Relaxed structures from a DFT study of these cases:
- an O vacancy with added NH near the interface of amorphous HfO2 on amorphous In2O3
- an O vacancy near the interface of amorphous HfO2 on amorphous In2O3

They can include metastable forms and reference structures, such as a clean host or a free molecule. Learned potentials proposed many of the starting structures, and made any amorphous part.

A periodic cell (HHf40In52NO157, charge +2), relaxed in HSE06:
251
Lattice="11 0 0 0 11 0 0 0 26.2338" pbc="T T T"
O 10.867 9.512 0.007
Hf 7.699 8.153 0.227
Hf 5.554 5.516 0.313
O 9.505 7.21 0.313
O 5.788 9.491 0.268
O 10.949 4.55 0.391
In 1.774 5.659 0.532
O 3.854 6.46 0.511
O 1.027 0.855 0.572
In 9.802 0.234 0.666
O 7.695 0.885 0.759
O 2.669 3.672 0.991
O 2.746 9.698 1.121
In 5.684 0.366 1.394
In 0.71 2.903 1.415
In 4.259 8.307 1.355
O 3.743 1.297 1.6
O 6.45 7.176 1.59
O 8.629 9.387 1.668
O 9.859 1.977 1.944
In 10.723 8.316 1.878
In 7.887 2.867 2.034
O 1.479 7.178 2.045
O 5.552 4.634 2.093
In 2.075 0.165 2.457
O 6.07 2.033 2.651
In 4.184 3.093 2.675
O 0.911 4.692 2.892
O 0.209 10.121 3.041
O 8.166 4.699 3.157
O 5.587 10.226 3.24
O 1.284 1.94 3.305
In 7.46 9.304 3.326
In 6.329 6.051 3.429
O 4.259 7.52 3.362
In 10.103 5.357 3.581
In 2.352 6.442 3.735
O 10.021 7.44 3.709
In 10.227 1.526 3.994
O 8.195 2.046 4.111
O 3.462 4.534 4.12
O 7.146 7.648 4.408
O 2.631 10.589 4.517
In 6.283 0.994 4.606
In 1.579 3.593 4.612
O 4.309 2.052 4.658
In 4.191 9.082 4.814
O 10.399 3.482 4.913
In 0.746 9.592 5.008
O 7.848 10.498 4.958
O 2.214 8.057 5.203
In 8.075 3.769 5.294
O 6.287 5.107 5.386
O 1.292 5.599 5.504
In 8.893 7.559 5.559
O 10.666 0.48 5.704
O 9.171 5.542 5.685
In 4.729 3.745 5.826
In 3.178 0.896 6.136
O 5.038 10.707 6.127
O 6.645 2.478 6.252
O 1.805 2.562 6.409
O 10.299 8.899 6.433
O 4.568 7.952 6.627
In 8.949 10.573 6.674
In 10.78 4.822 6.8
In 2.59 6.748 6.89
O 7.547 7.881 7.125
O 4.1 5.239 7.193
In 5.935 6.372 7.188
In 0.304 1.607 7.548
O 4.184 2.363 7.495
O 1.844 10.93 7.619
O 9.825 3.168 7.719
In 5.65 9.405 7.833
In 6.013 1.461 7.963
O 1.485 5.004 8.088
O 7.359 10.797 8.074
O 10.075 0.114 8.408
O 1.512 7.705 8.37
O 9.808 6.058 8.461
In 0.403 9.417 8.53
In 2.927 3.645 8.553
O 7.161 5.171 8.624
In 8.169 7.308 9.036
O 4.655 10.94 8.991
O 5.946 7.742 9.088
In 9.005 4.194 9.338
O 1.492 2.16 9.363
In 0.629 6.179 9.527
In 2.666 0.373 9.603
O 9.612 8.838 9.666
O 6.438 2.216 9.84
In 8.588 10.783 10.047
O 4.066 4.341 10.077
In 6.071 4.296 10.205
O 1.425 9.918 10.383
O 10.697 4.52 10.506
O 9.418 1.611 10.832
O 6.677 10.008 10.836
In 5.471 0.667 10.931
In 0.339 2.635 11.108
O 7.971 7.286 11.14
O 7.951 4.206 11.243
In 5.727 7.95 11.159
O 3.642 7.37 11.283
O 3.546 1.146 11.366
O 0.623 7.036 11.378
O 5.834 5.82 11.701
In 9.789 8.193 11.722
In 2.059 8.559 11.819
O 1.989 4.196 11.876
In 3.769 5.362 11.951
O 8.926 10.107 12.198
In 8.396 2.543 12.437
O 6.646 1.035 12.704
In 0.311 5.285 12.701
In 7.737 5.829 12.677
O 0.909 1.45 12.783
In 2.909 2.446 12.974
O 10.255 3.54 12.984
O 4.603 3.625 13.119
O 5.872 8.545 13.195
O 0.249 8.999 13.169
H 6.198 1.64 13.314
O 9.616 6.678 13.262
In 10.459 10.932 13.32
O 3.127 9.083 13.512
In 7.262 10.006 13.523
O 9.173 1.432 14.068
O 7.186 3.3 14.097
O 4.088 6.023 14.17
O 1.61 3.77 14.405
O 0.968 6.337 14.428
O 3.545 1.078 14.482
O 6.975 5.89 14.591
Hf 0.103 2.547 14.699
Hf 4.472 8.056 14.712
In 2.182 10.403 14.742
Hf 5.479 4.333 14.794
Hf 10.572 7.748 14.903
O 8.927 9.12 14.896
O 0.486 0.464 15.163
N 6.846 0.234 15.427
Hf 2.48 5.427 15.482
Hf 7.97 2.247 15.703
O 9.658 3.632 15.68
O 1.091 8.764 15.728
O 3.675 3.852 15.948
O 6.056 8.27 15.871
Hf 4.722 0.81 16.048
O 3.805 9.816 16.033
O 3.295 7.198 16.249
O 5.923 2.672 16.253
O 9.413 6.538 16.27
Hf 7.253 6.87 16.415
O 9.294 0.999 16.613
Hf 8.47 10.147 16.627
O 0.914 2.427 16.658
O 5.762 5.431 16.671
O 6.409 10.802 16.825
Hf 9.427 4.741 17.318
O 1.768 5.073 17.341
Hf 2.345 8.585 17.341
O 10.28 9.781 17.412
Hf 0.166 0.741 17.532
O 8.028 3.275 17.542
O 3.641 1.25 17.592
Hf 2.572 3.144 17.662
O 7.963 8.479 17.756
O 1.714 10.455 17.874
Hf 6.234 4.067 17.995
O 0.8 7.481 18.145
O 7.693 5.688 18.22
O 4.42 3.467 18.571
O 10.657 4.466 18.793
O 8.192 10.765 18.754
O 1.539 1.674 19.011
Hf 10.178 8.494 18.975
O 10.133 1.562 19.118
Hf 6.553 9.738 19.055
O 3.324 9.052 19.172
Hf 2.971 0.175 19.379
Hf 1.277 5.812 19.362
O 5.918 7.894 19.422
O 2.153 3.902 19.634
O 3.207 6.251 19.596
O 5.073 10.952 19.663
O 9.073 7.167 19.948
O 6.16 4.502 20.076
Hf 0.258 2.944 20.17
Hf 7.172 6.417 20.24
O 10.425 9.917 20.31
Hf 8.915 0.642 20.435
Hf 4.124 3.695 20.534
Hf 4.053 7.67 20.533
O 0.48 7.503 20.583
O 7.215 1.823 20.684
O 3.687 1.711 20.811
O 7.11 10.169 21.011
O 0.318 4.937 21.174
O 1.947 10.728 21.186
O 8.444 5.134 21.331
O 9.597 2.491 21.382
Hf 5.622 0.804 21.508
O 5.491 6.651 21.514
Hf 0.862 9.119 21.794
Hf 7.456 3.509 21.891
Hf 9.913 6.527 21.872
O 1.12 2.476 21.991
O 3.207 4.719 21.988
O 7.811 7.571 22.036
O 2.774 8.07 22.036
O 5.377 2.87 22.153
O 9.262 0.126 22.391
O 10.014 8.517 22.665
O 4.263 10.902 22.682
Hf 2.493 1.073 22.801
Hf 8.022 9.549 22.878
Hf 1.335 4.442 23.012
O 0.701 6.478 23.149
O 6.45 4.792 23.226
Hf 10.227 1.754 23.302
Hf 6.455 6.817 23.394
O 6.761 0.329 23.502
O 8.228 2.802 23.57
Hf 4.433 4.394 23.634
O 6.135 8.841 23.629
O 0.819 0.557 23.764
O 2.998 2.818 23.817
O 1.155 9.023 23.85
O 9.288 6.246 23.935
O 10.783 3.621 23.991
O 4.543 6.434 23.981
Hf 2.603 7.305 24.021
O 2.49 5.218 24.508
Hf 5.01 10.311 24.525
Hf 10.452 7.875 24.713
O 3.135 0.446 24.84
O 8.546 8.992 24.789
O 3.499 8.926 24.929
O 9.358 1.099 25.043
Hf 7.427 1.744 25.116
In 9.398 4.654 25.279
O 6.894 6.564 25.407
O 4.962 3.885 25.526
O 5.469 1.126 25.584
O 1.242 7.325 25.598
Hf 1.766 10.124 25.558
In 3.528 2.251 25.879
O 7.84 3.575 26.206

A periodic cell (HHf40In52NO157, charge +1, net moment 1 μB), relaxed in HSE06:
251
Lattice="11 0 0 0 11 0 0 0 26.2338" pbc="T T T"
O 10.866 9.516 0.014
Hf 7.714 8.14 0.227
Hf 5.604 5.489 0.319
O 9.516 7.201 0.313
O 5.779 9.479 0.308
O 10.956 4.555 0.394
In 1.793 5.652 0.492
O 3.891 6.428 0.502
O 1.016 0.861 0.588
In 9.801 0.239 0.665
O 7.696 0.895 0.767
O 2.675 3.67 0.995
O 2.72 9.7 1.12
In 4.212 8.293 1.311
In 5.685 0.363 1.41
In 0.712 2.908 1.419
O 3.742 1.294 1.614
O 6.513 7.125 1.589
O 8.633 9.391 1.669
O 9.863 1.983 1.95
In 10.742 8.313 1.867
In 7.89 2.864 2.032
O 1.5 7.168 2.024
O 5.56 4.619 2.108
In 2.072 0.168 2.455
O 6.072 2.033 2.655
In 4.182 3.092 2.68
O 0.915 4.69 2.898
O 0.22 10.112 3.053
O 8.179 4.691 3.164
O 1.287 1.942 3.314
O 4.265 7.534 3.328
In 7.479 9.305 3.331
O 5.609 10.241 3.275
In 6.358 6.044 3.424
In 10.114 5.364 3.586
In 2.364 6.438 3.72
O 10.019 7.446 3.699
In 10.234 1.519 3.997
O 8.203 2.03 4.106
O 3.459 4.543 4.126
O 7.142 7.654 4.419
O 2.652 10.584 4.519
In 6.294 0.997 4.598
In 1.571 3.599 4.62
O 4.306 2.061 4.654
In 4.213 9.084 4.793
O 10.389 3.482 4.91
In 0.765 9.589 5.016
O 7.861 10.484 4.979
O 2.233 8.048 5.19
In 8.096 3.764 5.288
O 6.299 5.109 5.377
O 1.274 5.603 5.5
In 8.897 7.568 5.561
O 10.676 0.473 5.707
O 9.174 5.553 5.68
In 4.731 3.758 5.819
In 3.181 0.902 6.132
O 5.068 10.746 6.148
O 6.65 2.491 6.221
O 1.803 2.554 6.402
O 10.314 8.891 6.434
O 4.596 7.973 6.604
In 8.966 10.563 6.689
In 10.767 4.834 6.82
In 2.592 6.735 6.876
O 7.561 7.891 7.142
O 4.117 5.26 7.185
In 5.956 6.384 7.163
O 4.184 2.379 7.475
In 0.315 1.607 7.553
O 1.857 10.919 7.611
O 9.819 3.152 7.689
In 5.67 9.414 7.82
In 6.013 1.453 7.9
O 1.501 4.989 8.076
O 7.382 10.804 8.109
O 1.507 7.683 8.345
O 10.101 0.111 8.412
O 9.815 6.011 8.485
In 0.408 9.394 8.537
In 2.929 3.628 8.571
O 7.18 5.215 8.602
O 4.669 10.958 8.985
In 8.176 7.269 9.055
O 5.941 7.79 9.105
O 1.5 2.144 9.366
In 9.044 4.073 9.391
In 0.645 6.158 9.527
In 2.664 0.35 9.606
O 9.6 8.841 9.646
O 6.454 2.292 9.727
In 8.633 10.853 10.043
O 4.071 4.325 10.083
In 6.083 4.35 10.164
O 1.448 9.881 10.367
O 10.752 4.489 10.505
O 9.387 1.8 10.686
In 5.45 0.813 10.858
O 6.647 10.12 10.979
In 0.406 2.615 11.172
O 7.954 4.279 11.24
O 7.936 7.35 11.153
In 5.643 7.927 11.153
O 3.578 7.327 11.274
O 3.519 1.161 11.366
O 0.598 7.042 11.358
O 5.809 5.821 11.684
In 9.782 8.226 11.714
O 1.994 4.174 11.911
In 2.039 8.556 11.863
In 3.762 5.324 11.98
O 8.984 10.198 12.122
In 8.443 2.62 12.43
O 6.639 1.329 12.534
In 0.309 5.313 12.68
In 7.701 5.892 12.687
O 0.921 1.421 12.86
O 10.293 3.563 12.988
In 2.926 2.391 13.067
O 4.611 3.591 13.137
H 6.171 1.903 13.161
O 5.846 8.501 13.157
O 0.251 8.963 13.156
In 7.112 10.136 13.187
O 9.601 6.7 13.255
O 3.144 9.086 13.529
In 10.328 10.785 13.607
O 9.216 1.491 14.052
O 7.209 3.363 14.115
O 4.084 6.01 14.178
O 1.645 3.747 14.436
O 0.963 6.32 14.425
O 3.626 1.043 14.574
O 6.918 5.907 14.582
Hf 0.128 2.539 14.695
Hf 4.492 8.058 14.735
Hf 5.47 4.315 14.816
O 9.053 9.23 14.83
In 2.236 10.437 14.78
Hf 10.566 7.735 14.922
N 6.869 0.266 15.02
O 0.501 0.464 15.24
Hf 2.477 5.423 15.497
Hf 7.965 2.236 15.672
O 9.66 3.599 15.679
O 1.113 8.76 15.684
O 6.143 8.31 15.812
O 3.682 3.864 15.975
Hf 4.877 0.657 16.148
O 3.831 9.753 16.053
O 9.375 6.49 16.213
O 5.938 2.62 16.268
O 3.3 7.183 16.271
Hf 7.245 6.838 16.418
O 9.175 0.928 16.628
Hf 8.296 10.109 16.55
O 0.878 2.413 16.687
O 5.764 5.401 16.691
Hf 9.425 4.717 17.308
O 1.733 5.057 17.338
Hf 2.279 8.551 17.343
O 10.22 9.757 17.276
O 6.316 10.686 17.307
Hf 0.103 0.697 17.517
O 8.036 3.256 17.53
O 3.676 1.211 17.625
Hf 2.571 3.103 17.652
O 8.003 8.387 17.682
O 1.675 10.441 17.85
Hf 6.242 4.031 18.008
O 0.696 7.492 18.13
O 7.701 5.655 18.231
O 4.413 3.46 18.571
O 10.628 4.455 18.808
Hf 10.037 8.607 18.92
O 8.386 10.446 18.89
O 1.51 1.64 19.02
O 10.082 1.557 19.11
Hf 6.542 9.725 19.064
O 3.246 9.031 19.164
Hf 1.228 5.82 19.348
Hf 2.953 0.155 19.374
O 5.89 7.867 19.362
O 2.133 3.887 19.62
O 3.162 6.254 19.579
O 5.006 10.82 19.834
O 9.036 7.217 19.954
O 6.154 4.49 20.081
Hf 0.244 2.925 20.155
Hf 7.16 6.42 20.222
O 10.515 9.942 20.309
Hf 8.915 0.616 20.474
Hf 4.103 3.679 20.527
Hf 4.035 7.671 20.493
O 0.466 7.467 20.595
O 7.209 1.823 20.653
O 3.68 1.713 20.814
O 7.124 10.238 21.092
O 0.305 4.925 21.179
O 1.971 10.726 21.221
O 8.436 5.144 21.317
O 9.591 2.492 21.394
Hf 5.625 0.792 21.535
O 5.485 6.67 21.491
Hf 9.906 6.539 21.849
Hf 0.865 9.098 21.756
Hf 7.452 3.513 21.872
O 1.104 2.468 22.002
O 3.198 4.716 21.986
O 7.798 7.587 22.046
O 2.787 8.068 22.025
O 5.378 2.876 22.16
O 9.294 0.124 22.417
O 10.015 8.52 22.656
O 4.273 10.934 22.74
Hf 2.488 1.072 22.81
Hf 8.025 9.555 22.896
Hf 1.327 4.448 23.001
O 0.706 6.486 23.148
O 6.449 4.806 23.214
Hf 10.235 1.772 23.311
Hf 6.431 6.831 23.375
O 6.783 0.334 23.571
O 8.217 2.812 23.569
Hf 4.435 4.394 23.621
O 6.139 8.853 23.662
O 0.827 0.585 23.819
O 3.004 2.821 23.821
O 1.156 9.036 23.834
O 9.302 6.253 23.934
O 4.523 6.441 23.946
O 10.782 3.637 24.001
Hf 2.602 7.314 23.999
O 2.483 5.223 24.51
Hf 5.013 10.319 24.555
Hf 10.46 7.875 24.696
O 8.569 9 24.806
O 3.137 0.45 24.872
O 3.498 8.924 24.944
O 9.361 1.137 25.062
Hf 7.423 1.754 25.116
In 9.398 4.67 25.284
O 6.89 6.576 25.388
O 4.972 3.884 25.515
Hf 1.752 10.134 25.542
O 5.467 1.134 25.616
O 1.249 7.339 25.593
In 3.536 2.258 25.881
O 7.82 3.618 26.22

A periodic cell (HHf40In52NO157, charge +1, net moment 1 μB), relaxed in HSE06:
251
Lattice="11 0 0 0 11 0 0 0 26.2338" pbc="T T T"
O 10.868 9.517 0.014
Hf 7.714 8.147 0.228
Hf 5.587 5.501 0.314
O 9.514 7.208 0.318
O 5.78 9.49 0.305
O 10.953 4.553 0.389
In 1.786 5.654 0.499
O 3.878 6.44 0.504
O 1.015 0.861 0.589
In 9.801 0.24 0.668
O 7.694 0.896 0.768
O 2.67 3.673 0.996
O 2.726 9.7 1.124
In 4.226 8.3 1.323
In 5.68 0.372 1.408
In 0.707 2.909 1.422
O 3.737 1.298 1.613
O 6.488 7.149 1.586
O 8.633 9.396 1.669
In 10.738 8.316 1.871
O 9.859 1.983 1.952
In 7.887 2.872 2.032
O 1.493 7.168 2.029
O 5.551 4.632 2.103
In 2.069 0.17 2.457
O 6.065 2.044 2.651
In 4.174 3.101 2.677
O 0.905 4.688 2.895
O 0.22 10.11 3.054
O 8.169 4.705 3.16
O 1.279 1.941 3.318
O 4.266 7.534 3.34
In 7.476 9.318 3.331
O 5.6 10.246 3.272
In 6.331 6.065 3.422
In 10.107 5.365 3.588
In 2.356 6.444 3.726
O 10.017 7.447 3.7
In 10.223 1.526 4.003
O 8.194 2.044 4.102
O 3.448 4.554 4.123
O 7.141 7.666 4.415
O 2.649 10.587 4.521
In 6.283 1.01 4.595
O 4.291 2.075 4.649
In 1.564 3.602 4.62
In 4.212 9.094 4.801
O 10.38 3.487 4.912
In 0.762 9.593 5.019
O 7.86 10.503 4.97
O 2.23 8.051 5.196
In 8.074 3.783 5.276
O 6.282 5.129 5.369
O 1.258 5.605 5.5
In 8.894 7.569 5.557
O 10.667 0.472 5.709
O 9.165 5.554 5.687
In 4.717 3.774 5.818
In 3.174 0.913 6.131
O 6.63 2.512 6.206
O 5.067 10.77 6.151
O 1.786 2.557 6.404
O 10.313 8.89 6.433
O 4.595 8 6.61
In 8.956 10.555 6.688
In 10.755 4.82 6.824
In 2.577 6.737 6.879
O 7.57 7.905 7.142
O 4.109 5.28 7.179
In 5.948 6.405 7.158
O 4.168 2.397 7.471
In 0.308 1.595 7.557
O 1.855 10.922 7.613
O 9.821 3.14 7.703
In 5.666 9.428 7.841
In 6.001 1.464 7.883
O 1.494 4.995 8.076
O 7.375 10.817 8.097
O 10.091 0.095 8.416
O 1.495 7.685 8.351
O 9.803 5.98 8.505
In 0.401 9.396 8.545
In 2.908 3.623 8.577
O 7.177 5.229 8.583
O 4.672 10.985 8.984
In 8.17 7.25 9.052
O 5.941 7.778 9.098
O 1.484 2.14 9.377
In 9.047 4.035 9.417
In 0.628 6.159 9.527
In 2.672 0.357 9.609
O 6.446 2.344 9.684
O 9.592 8.821 9.661
In 8.613 10.833 10.043
O 4.059 4.363 10.068
In 6.077 4.39 10.137
O 1.435 9.901 10.367
O 10.786 4.462 10.515
O 9.345 1.803 10.656
In 5.486 0.857 10.857
O 6.629 10.091 10.903
In 0.336 2.549 11.172
O 7.939 4.274 11.242
O 7.912 7.311 11.162
O 3.601 7.418 11.228
In 5.694 7.971 11.159
O 3.53 1.19 11.349
O 0.601 7.028 11.367
O 5.779 5.811 11.714
In 9.745 8.21 11.73
In 3.718 5.439 11.894
In 2.013 8.575 11.857
O 2.067 4.194 11.966
O 8.947 10.187 12.135
In 8.335 2.567 12.424
O 6.601 1.355 12.527
In 0.291 5.274 12.663
In 7.69 5.848 12.722
O 0.909 1.396 12.846
H 5.446 2.654 12.979
O 10.272 3.521 12.967
In 2.878 2.36 13.052
In 7.019 10.306 13.13
O 4.77 3.352 13.168
O 5.833 8.588 13.167
O 0.221 8.944 13.159
O 9.585 6.668 13.257
O 3.111 9.035 13.544
In 10.249 10.731 13.671
O 9.191 1.491 14.048
O 4.087 5.902 14.12
O 7.269 3.53 14.162
O 1.656 3.694 14.431
O 0.95 6.279 14.412
O 3.587 1.025 14.571
O 6.85 6.035 14.597
Hf 0.111 2.511 14.687
Hf 4.524 8.051 14.725
In 2.216 10.413 14.771
Hf 5.508 4.387 14.892
Hf 10.561 7.706 14.918
O 9.083 9.218 14.901
N 6.876 0.29 15.063
O 0.484 0.444 15.232
Hf 2.462 5.391 15.475
Hf 7.957 2.252 15.65
O 9.689 3.604 15.682
O 1.097 8.736 15.694
O 6.107 8.323 15.886
O 3.7 3.861 15.963
O 3.828 9.734 16.031
Hf 4.88 0.667 16.122
O 9.367 6.488 16.223
O 3.304 7.153 16.214
O 5.947 2.64 16.268
Hf 7.252 6.877 16.464
O 9.195 0.957 16.615
Hf 8.299 10.146 16.584
O 0.903 2.395 16.675
O 5.789 5.397 16.724
Hf 9.436 4.711 17.308
O 1.744 5.042 17.327
Hf 2.312 8.543 17.317
O 10.222 9.786 17.329
O 6.284 10.683 17.309
Hf 0.116 0.697 17.523
O 8.052 3.25 17.53
O 3.692 1.207 17.623
Hf 2.584 3.087 17.649
O 8.024 8.405 17.714
O 1.694 10.428 17.837
Hf 6.272 4.018 18.043
O 0.726 7.48 18.124
O 7.714 5.653 18.252
O 4.429 3.46 18.572
O 10.643 4.453 18.806
Hf 10.082 8.579 18.927
O 8.339 10.526 18.867
O 1.522 1.633 19.018
O 10.096 1.559 19.115
O 3.265 9.019 19.146
Hf 6.533 9.733 19.065
Hf 1.246 5.812 19.343
Hf 2.962 0.146 19.367
O 5.9 7.859 19.363
O 2.144 3.879 19.615
O 3.179 6.243 19.579
O 5.002 10.813 19.852
O 9.047 7.215 19.965
O 6.164 4.487 20.1
Hf 0.253 2.923 20.157
Hf 7.17 6.426 20.237
O 10.501 9.934 20.312
Hf 8.914 0.622 20.468
Hf 4.106 3.674 20.529
Hf 4.042 7.667 20.493
O 0.475 7.473 20.584
O 7.207 1.829 20.657
O 3.684 1.712 20.817
O 7.129 10.234 21.093
O 0.317 4.926 21.174
O 1.973 10.72 21.214
O 8.447 5.143 21.326
O 9.594 2.494 21.394
Hf 5.631 0.791 21.547
O 5.489 6.674 21.5
Hf 0.868 9.099 21.761
Hf 7.456 3.514 21.879
Hf 9.916 6.536 21.852
O 1.11 2.467 21.999
O 3.204 4.716 21.985
O 2.791 8.066 22.024
O 7.802 7.585 22.051
O 5.379 2.875 22.172
O 9.294 0.125 22.417
O 10.019 8.518 22.659
O 4.271 10.931 22.742
Hf 2.49 1.07 22.808
Hf 8.029 9.556 22.893
Hf 1.334 4.446 23.001
O 0.713 6.486 23.142
O 6.454 4.808 23.219
Hf 10.236 1.769 23.311
Hf 6.435 6.833 23.384
O 6.78 0.337 23.564
O 8.223 2.814 23.575
Hf 4.439 4.392 23.622
O 6.143 8.855 23.666
O 0.828 0.58 23.811
O 3.002 2.821 23.82
O 1.16 9.034 23.837
O 9.308 6.254 23.938
O 10.786 3.636 23.996
O 4.529 6.439 23.96
Hf 2.604 7.312 24.002
O 2.486 5.223 24.51
Hf 5.013 10.32 24.558
Hf 10.46 7.878 24.7
O 8.569 9.002 24.807
O 3.136 0.451 24.874
O 3.499 8.925 24.944
O 9.362 1.132 25.062
Hf 7.425 1.754 25.119
In 9.398 4.663 25.277
O 6.896 6.575 25.395
O 4.968 3.888 25.519
Hf 1.756 10.131 25.546
O 5.466 1.139 25.613
O 1.247 7.337 25.593
In 3.531 2.26 25.881
O 7.824 3.611 26.218

A periodic cell (HHf40In52NO157), relaxed in HSE06:
251
Lattice="11 0 0 0 11 0 0 0 26.2338" pbc="T T T"
O 10.87 9.498 0.026
Hf 7.719 8.116 0.245
O 9.524 7.163 0.296
O 5.787 9.452 0.302
O 0 4.544 0.407
Hf 5.583 5.502 0.362
O 3.883 6.447 0.529
In 9.832 0.234 0.641
O 1.045 0.854 0.578
In 1.8 5.675 0.558
O 7.737 0.851 0.748
O 2.718 3.669 0.999
O 2.732 9.707 1.102
In 5.731 0.342 1.408
In 0.763 2.903 1.431
In 4.215 8.307 1.367
O 3.787 1.281 1.615
O 6.533 7.108 1.633
O 8.644 9.325 1.702
O 9.905 1.96 1.925
In 10.73 8.312 1.904
In 7.946 2.849 2.046
O 5.584 4.606 2.134
O 1.504 7.208 2.062
In 2.106 0.16 2.455
O 6.122 2.017 2.64
In 4.207 3.073 2.707
O 1.009 4.731 2.91
O 8.308 4.713 2.978
O 0.224 10.143 3.07
O 1.357 1.949 3.301
O 4.193 7.597 3.35
O 5.65 10.22 3.267
In 6.601 5.899 3.441
In 7.48 9.214 3.368
In 10.17 5.319 3.627
In 2.362 6.449 3.778
O 10.072 7.425 3.752
In 10.288 1.46 3.953
O 8.255 2.03 4.122
O 3.497 4.517 4.172
O 7.209 7.562 4.467
O 2.669 10.573 4.516
In 6.347 0.971 4.579
O 4.364 2.023 4.659
In 1.591 3.606 4.664
O 10.45 3.424 4.809
In 4.211 9.068 4.846
In 0.79 9.58 5.031
O 7.894 10.454 4.965
O 2.233 8.041 5.281
O 6.429 5.003 5.413
In 8.31 3.568 5.569
O 1.29 5.583 5.568
In 8.978 7.501 5.64
O 10.707 0.457 5.696
O 9.233 5.474 5.67
In 4.802 3.733 5.816
In 3.207 0.881 6.135
O 6.692 2.384 6.24
O 5.082 10.701 6.175
O 1.826 2.533 6.427
O 10.363 8.887 6.457
O 4.637 7.928 6.612
In 8.998 10.533 6.676
In 10.774 4.926 6.999
In 2.621 6.724 6.977
In 6.022 6.343 7.143
O 4.183 5.219 7.216
O 7.602 7.847 7.173
O 9.647 3.106 7.45
In 0.34 1.57 7.535
O 4.213 2.355 7.465
O 1.894 10.903 7.619
In 5.997 1.36 7.88
In 5.717 9.335 7.862
O 1.57 4.999 8.136
O 7.405 10.75 8.082
O 10.079 6.414 8.303
O 10.131 0.091 8.393
O 1.673 7.674 8.541
In 2.967 3.601 8.554
O 7.279 5.132 8.604
In 0.399 9.279 8.582
O 4.713 10.946 9.009
In 8.284 7.151 9.068
O 5.939 7.651 9.081
O 1.513 2.153 9.37
In 8.718 3.49 9.36
In 2.674 0.344 9.604
O 6.622 2.353 9.606
In 0.695 6.052 9.697
O 9.585 8.847 9.676
O 10.459 4.352 10.012
In 8.633 10.784 9.996
O 4.055 4.184 10.17
In 6.045 4.441 10.171
O 1.4 9.949 10.418
O 9.329 1.79 10.627
O 6.676 9.96 10.848
In 5.597 0.776 10.856
In 0.365 2.876 11.105
In 5.657 7.952 11.129
O 7.944 7.287 11.152
O 3.629 1.109 11.334
O 7.832 4.234 11.309
O 3.561 7.399 11.267
O 0.484 7.138 11.431
O 1.681 4.712 11.545
O 5.742 5.865 11.704
In 9.719 8.246 11.787
In 2.004 8.59 11.865
In 3.663 5.39 11.956
O 9.053 10.252 12.048
In 8.297 2.569 12.438
O 6.784 1.133 12.454
O 0.975 1.598 12.748
In 7.675 5.867 12.708
O 10.237 3.679 12.876
In 0.24 5.498 12.942
In 3.051 2.204 13.024
O 4.424 3.692 13.129
O 5.816 8.57 13.148
In 7.201 10.114 13.162
O 0.217 9.057 13.275
O 9.516 6.78 13.371
In 10.457 10.98 13.366
O 3.118 9.114 13.538
O 9.292 1.587 14.028
H 6.566 0.994 14.201
O 7.162 3.403 14.161
O 3.995 6.085 14.171
O 1.575 3.969 14.25
O 3.619 1.03 14.621
Hf 0.126 2.667 14.611
O 6.788 5.947 14.571
O 8.76 9.26 14.648
O 0.799 6.465 14.712
Hf 4.488 8.097 14.705
Hf 5.4 4.316 14.813
In 2.23 10.44 14.83
N 6.783 0.4 15.021
O 0.501 0.556 15.14
Hf 10.452 8.022 15.115
Hf 2.429 5.514 15.526
Hf 7.96 2.263 15.668
O 9.678 3.657 15.671
O 1.187 8.854 15.727
O 6.148 8.394 15.794
O 3.591 3.875 15.944
O 3.835 9.774 16.097
Hf 4.894 0.619 16.209
O 5.909 2.656 16.305
O 9.25 6.553 16.27
O 3.314 7.214 16.315
Hf 7.156 6.843 16.418
Hf 8.072 10.093 16.417
O 9.122 0.839 16.591
O 0.885 2.457 16.614
O 5.698 5.39 16.69
O 10.025 9.4 16.884
Hf 9.4 4.773 17.308
Hf 0.079 0.779 17.41
O 1.728 5.079 17.371
Hf 2.259 8.548 17.393
O 6.262 10.72 17.438
O 8.047 3.275 17.514
O 3.645 1.208 17.666
Hf 2.565 3.142 17.659
O 7.817 8.406 17.712
O 1.507 10.435 17.89
Hf 6.228 4.024 17.999
O 0.647 7.512 18.143
O 7.64 5.654 18.236
O 4.391 3.489 18.57
O 10.608 4.472 18.803
Hf 9.89 8.641 18.792
O 8.48 10.385 18.828
O 10.076 1.562 19.049
O 1.486 1.693 18.965
Hf 6.576 9.691 19.1
O 3.181 9.074 19.193
Hf 2.918 0.177 19.381
Hf 1.204 5.844 19.374
O 5.846 7.862 19.385
O 2.129 3.912 19.643
O 3.132 6.317 19.566
O 9.033 7.223 19.905
O 4.979 10.745 19.9
Hf 0.237 2.937 20.142
O 6.141 4.472 20.092
Hf 7.141 6.41 20.227
O 10.498 9.892 20.244
Hf 8.949 0.587 20.442
Hf 4.097 3.667 20.538
Hf 4.023 7.702 20.509
O 7.218 1.793 20.624
O 0.493 7.409 20.663
O 3.667 1.703 20.799
O 7.19 10.232 21.062
O 0.284 4.902 21.194
O 1.925 10.751 21.225
O 8.433 5.131 21.289
O 9.601 2.461 21.357
Hf 5.638 0.767 21.539
O 5.47 6.67 21.502
Hf 0.837 9.093 21.732
Hf 7.442 3.494 21.844
Hf 9.902 6.526 21.847
O 1.1 2.465 22.001
O 3.201 4.713 21.989
O 7.8 7.569 22.027
O 2.775 8.08 22.042
O 5.379 2.847 22.151
O 9.336 0.098 22.386
O 10.008 8.505 22.65
O 4.268 10.932 22.742
Hf 2.489 1.069 22.818
Hf 8.043 9.544 22.895
Hf 1.325 4.439 23.016
O 6.446 4.793 23.192
O 0.677 6.455 23.19
Hf 10.241 1.767 23.291
Hf 6.443 6.815 23.384
O 6.791 0.308 23.534
O 8.214 2.762 23.519
Hf 4.432 4.399 23.636
O 6.145 8.842 23.638
O 0.837 0.589 23.836
O 3.011 2.818 23.827
O 1.136 9.027 23.831
O 9.27 6.244 23.927
O 10.77 3.629 24.005
O 4.531 6.443 23.956
Hf 2.598 7.31 24.005
O 2.499 5.219 24.508
Hf 5.021 10.303 24.551
Hf 10.465 7.856 24.699
O 8.567 8.979 24.807
O 3.155 0.449 24.878
O 3.495 8.927 24.922
O 9.374 1.102 25.028
Hf 7.45 1.746 25.109
In 9.428 4.694 25.321
O 6.872 6.561 25.408
O 4.995 3.894 25.525
Hf 1.755 10.133 25.534
O 5.5 1.116 25.605
O 1.259 7.333 25.605
In 3.57 2.249 25.892
O 7.878 3.562 26.192
